Relaxed surfaces of AgCuZnSiS4 (Pc)

Miller indices refer to the conventional cell with roughly a = 6.3 Å, b = 6.5 Å, c = 9.9 Å, beta = 129.2°. A slab's termination, or an adsorbate's site, needn't be the most stable one. Unless it was free, the lattice is the bulk crystal's, which may come from another functional.

A (010) slab with CO added as an adsorbate (4 Ag, 1 C, 4 Cu, 1 O, 16 S, 4 Si and 4 Zn atoms), relaxed in RPBE with the first 22 atoms held:
34
Lattice="6.3767 0 0 0.003 7.8919 0 0 0 25.3522" pbc="T T F"
S 4.03 1.763 5.915
S 4.012 6.152 5.877
S 1.104 7.87 6.539
Cu 6.132 6.037 6.621
Zn 6.189 1.906 6.669
Si 3.298 7.868 6.888
Ag 3.247 3.986 6.993
S 0.65 4.002 7.32
S 3.766 0.063 9.042
Ag 6.362 7.862 8.969
Si 0.029 3.986 9.413
S 4.24 3.947 9.513
Cu 3.172 1.999 10.271
S 0.822 2.182 10.315
Zn 3.232 5.963 10.258
S 0.808 5.761 10.366
S 3.995 1.815 12.486
S 4.012 6.128 12.537
Zn 0.042 2.017 12.594
Cu 6.362 5.945 12.582
S 1.05 0.001 13.34
Si 3.216 0.04 13.439
Ag 3.158 3.915 13.824
S 0.58 4.002 13.818
S 3.809 0.028 15.535
Ag 0.034 0.046 15.828
Si 0.103 3.913 15.967
Zn 2.996 5.823 16.115
S 4.267 3.879 16.203
S 0.844 5.7 16.922
S 0.791 2.201 17.006
Cu 3.09 2.048 17.147
C 3.756 1.43 18.766
O 4.093 1.135 19.822

A (010) slab (4 Ag, 4 Cu, 16 S, 4 Si and 4 Zn atoms), relaxed in RPBE with the first 22 atoms held:
32
Lattice="6.3767 0 0 0.003 7.8919 0 0 0 25.3522" pbc="T T F"
S 4.03 1.763 5.915
S 4.012 6.152 5.877
S 1.104 7.87 6.539
Cu 6.132 6.037 6.621
Zn 6.189 1.906 6.669
Si 3.298 7.868 6.888
Ag 3.247 3.986 6.993
S 0.65 4.002 7.32
S 3.766 0.063 9.042
Ag 6.362 7.862 8.969
Si 0.029 3.986 9.413
S 4.24 3.947 9.513
Cu 3.172 1.999 10.271
S 0.822 2.182 10.315
Zn 3.232 5.963 10.258
S 0.808 5.761 10.366
S 3.995 1.815 12.486
S 4.012 6.128 12.537
Zn 0.042 2.017 12.594
Cu 6.362 5.945 12.582
S 1.05 0.001 13.34
Si 3.216 0.04 13.439
S 0.58 4.01 13.811
Ag 3.175 3.916 13.884
S 3.838 0.049 15.533
Ag 0.06 0.046 15.864
Si 0.106 3.923 15.965
Cu 2.939 2.077 16.232
Zn 2.997 5.844 16.178
S 4.288 3.917 16.312
S 0.839 5.71 16.938
S 0.821 2.21 16.983
